Relaxed structures from a DFT study of perovskite CaTiO3 with 1 Mg for Ti and 1 O vacancy in 8 formula units; lowest arrangement found, stress-free

They can include metastable forms, forms that only their symmetry keeps from distorting, and reference structures, such as a clean host or a free molecule. Many lattices were held, and may come from another functional. Learned potentials proposed many of the starting structures, and made any amorphous part.

A crystal, started in the perovskite structure (8 Ca, 1 Mg, 23 O and 7 Ti atoms), relaxed in PBEsol with the lattice free:
39
Lattice="7.6076 0.0049 -0.0101 0.0049 7.641 0.0756 -0.0101 0.0756 7.6355" pbc="T T T"
O 5.371 6.032 0.052
O 2.19 6.059 0.12
Ca 3.763 0.1 0.176
Ca 3.848 4.037 0.218
O 3.779 2.089 1.555
O 1.575 3.743 1.626
O 6.002 3.8 1.573
O 7.574 6.016 1.731
Ti 1.865 1.889 1.915
Ti 5.685 1.951 1.916
Ti 5.665 5.73 1.978
Ti 1.908 5.751 1.963
O 7.581 1.628 2.247
O 3.805 5.309 2.185
O 2.201 7.624 2.323
O 5.433 7.623 2.266
Ca 0.004 3.723 3.617
Ca 7.534 7.346 3.683
O 5.375 2.295 3.793
O 5.993 5.416 3.837
O 1.558 5.464 3.837
Ca 3.888 0.273 3.882
O 2.151 2.137 3.875
Ca 3.79 4.044 4.075
O 5.992 0.112 5.313
O 3.83 6.114 5.374
O 0.022 2.306 5.535
Ti 5.74 1.931 5.733
Ti 1.964 2.147 5.819
Mg 1.913 5.701 5.81
Ti 5.649 5.799 5.778
O 3.741 1.491 5.907
O 5.395 3.887 6.054
O 7.556 5.775 6.117
O 2.294 3.824 6.167
Ca 7.555 3.869 7.509
O 1.585 1.499 7.584
O 5.943 1.662 7.609
Ca 7.491 7.541 7.645

A crystal, started in the perovskite structure (8 Ca, 1 Mg, 23 O and 7 Ti atoms), relaxed in r2SCAN+rVV10 with the lattice free:
39
Lattice="7.6192 0.0044 -0.0095 0.0044 7.6407 0.0619 -0.0095 0.0619 7.6427" pbc="T T T"
O 5.395 6.024 0.042
O 2.181 6.053 0.107
Ca 3.774 0.089 0.168
Ca 3.851 4.037 0.198
O 3.785 2.094 1.552
O 1.585 3.747 1.626
O 6.007 3.799 1.574
O 7.588 6.011 1.732
Ti 1.873 1.886 1.914
Ti 5.691 1.949 1.919
Ti 1.91 5.746 1.955
Ti 5.679 5.727 1.97
O 7.595 1.631 2.235
O 3.812 5.325 2.175
O 2.2 7.625 2.305
O 5.444 7.622 2.25
Ca 0.003 3.725 3.63
Ca 7.557 7.364 3.692
O 5.387 2.282 3.79
O 5.992 5.414 3.834
O 1.576 5.472 3.837
Ca 3.89 0.238 3.883
O 2.156 2.129 3.871
Ca 3.788 4.031 4.062
O 5.983 0.094 5.32
O 3.829 6.09 5.397
O 0.023 2.256 5.525
Ti 5.738 1.924 5.742
Ti 1.96 2.13 5.819
Mg 1.914 5.685 5.808
Ti 5.662 5.798 5.769
O 3.745 1.486 5.907
O 5.414 3.866 6.049
O 7.573 5.762 6.096
O 2.27 3.81 6.161
Ca 7.573 3.865 7.517
O 1.595 1.489 7.588
O 5.949 1.647 7.611
Ca 7.511 7.534 7.647

A crystal, started in the perovskite structure (8 Ca, 1 Mg, 23 O and 7 Ti atoms), relaxed in LDA with the lattice free:
39
Lattice="7.5302 0.0072 -0.0113 0.0072 7.5591 0.0848 -0.0113 0.0848 7.5596" pbc="T T T"
O 2.166 6.019 0.117
Ca 3.727 0.102 0.195
Ca 3.81 4.005 0.219
O 3.742 2.085 1.534
O 1.549 3.721 1.606
O 5.955 3.769 1.556
O 7.498 5.978 1.72
Ti 1.847 1.859 1.891
Ti 5.632 1.925 1.887
Ti 1.882 5.674 1.944
Ti 5.612 5.664 1.959
O 3.764 5.252 2.167
O 7.507 1.621 2.256
O 2.192 7.552 2.315
O 5.372 7.552 2.264
Ca 0.003 3.675 3.578
Ca 7.462 7.266 3.653
Ca 3.845 0.286 3.846
O 2.148 2.133 3.843
O 5.31 2.286 3.767
O 1.534 5.41 3.807
O 5.936 5.352 3.809
Ca 3.745 4.015 4.045
O 5.936 0.111 5.254
O 3.784 6.055 5.316
O 0.025 2.284 5.479
Ti 5.666 1.927 5.667
Ti 5.593 5.752 5.719
Ti 1.943 2.131 5.759
Mg 1.893 5.652 5.757
O 3.709 1.471 5.867
O 5.334 3.846 6.012
O 2.276 3.796 6.115
O 7.482 5.705 6.065
Ca 7.478 3.809 7.421
O 1.556 1.5 7.523
O 5.9 1.651 7.545
O 5.301 6.063 7.618
Ca 7.421 7.461 7.554
